Relaxed structures from a DFT study of these cases:
- a full inhibitor layer of trimethylamine (bound by NMe3 → NMe3*) on amorphous Al2O3 with 7.2 OH per nm²
- an inhibitor layer of trimethylamine (bound by NMe3 → NMe3*) on amorphous Al2O3 with 7.2 OH per nm²

They can include metastable forms and reference structures, such as a clean host or a free molecule. Learned potentials proposed many of the starting structures, and made any amorphous part.

A slab (Al36H14O61), relaxed in r2SCAN+rVV10 with the first 52 atoms held:
111
Lattice="10.3634 0 0 -0.0736 10.699 0 0 0 27.5" pbc="T T F"
H 0.559 4.656 6
H 9.607 0.713 6.199
H 5.632 10.403 6.731
O 0.467 5.129 6.829
O 9.748 10.666 6.761
H 9.216 6.821 7.071
O 5.081 10.394 7.52
H 5.85 3.325 7.611
H 1.074 0.032 7.696
O 8.667 6.339 7.703
O 9.895 2.857 7.856
O 7.309 9.059 7.923
O 7.394 1.112 8.008
O 5.21 2.731 8.013
O 2.407 3.369 8.13
Al 9.449 4.684 8.081
Al 1.776 5.05 8.104
O 2.843 6.349 8.106
Al 8.641 10.293 8.097
O 1.708 0.529 8.281
Al 1.059 2.227 8.485
Al 5.694 1.061 8.626
O 7.882 4.029 8.639
O 9.609 8.793 8.656
Al 8.473 2.212 8.85
Al 5.698 9.097 8.78
Al 8.071 7.672 8.858
O 3.776 9.044 9.201
Al 3.864 3.176 9.336
O 0.419 4.942 9.326
O 9.387 0.712 9.424
Al 3.141 7.388 9.432
O 4.031 1.361 9.509
O 6.329 7.542 9.528
Al 2.936 10.63 9.5
O 5.972 10.427 9.972
Al 6.879 4.149 10.114
O 0.801 2.328 10.245
O 5.134 4.168 10.174
Al 10.305 8.272 10.16
O 1.593 7.613 10.329
O 9.011 7.104 10.36
O 7.605 2.534 10.503
O 2.728 4.054 10.619
Al 0.226 0.58 10.739
O 4.096 6.629 10.674
Al 0.954 4.024 10.781
O 1.936 10.629 10.955
O 7.274 5.504 11.122
Al 5.875 6.843 11.183
O 9.971 9.604 11.252
Al 4.009 4.947 11.604
Al 5.887 10.123 11.642
Al 8.893 5.934 11.701
O 10.053 4.544 11.951
Al 8.017 1.817 12.087
Al 1.986 7.266 12.083
O 9.746 1.331 12.21
O 6.373 8.45 12.191
O 4.388 10.534 12.501
O 6.89 0.554 12.575
O 2.476 5.649 12.569
O 5.234 5.971 12.621
O 0.262 7.416 12.658
Al 2.552 10.396 12.688
O 4.513 3.567 12.768
Al 10.095 9.119 12.897
O 2.73 8.533 13.063
O 7.636 3.128 13.176
O 2.31 1.425 13.327
O 8.609 5.923 13.512
O 0.876 10.224 13.532
Al 0.398 1.204 13.711
Al 3.495 2.587 13.835
Al 6.013 3.335 13.777
Al 9.666 4.354 13.805
Al 7.061 8.505 13.873
Al 5.345 0.232 14.045
O 8.812 8.616 13.96
O 0.304 2.914 14.339
Al 2.265 5.354 14.313
Al 5.125 6.142 14.326
O 5.076 1.912 14.497
O 0.544 5.508 14.53
Al 9.953 7.032 14.459
H 1.246 3.25 14.655
O 2.625 3.739 14.8
O 6.487 7.144 14.805
O 6.623 9.992 14.787
O 9.399 0.921 14.922
O 6.044 4.714 14.914
O 3.488 6.569 14.88
Al 2.84 8.334 14.935
O 3.893 9.982 14.908
Al 7.639 5.624 15.092
O 0.973 8.042 15.168
O 8.65 4.129 15.341
Al 8.052 10.646 15.655
Al 9.175 2.509 15.87
O 8.851 6.732 15.941
H 3.897 10.049 15.88
H 0.805 8.404 16.047
H 8.57 7.578 16.348
O 7.629 1.545 16.387
O 2.993 8.627 16.689
O 8.509 9.401 16.777
H 6.99 1.771 17.062
O 10.131 2.474 17.291
H 3.006 7.894 17.301
H 0.364 3.185 17.516
H 8.942 9.649 17.596
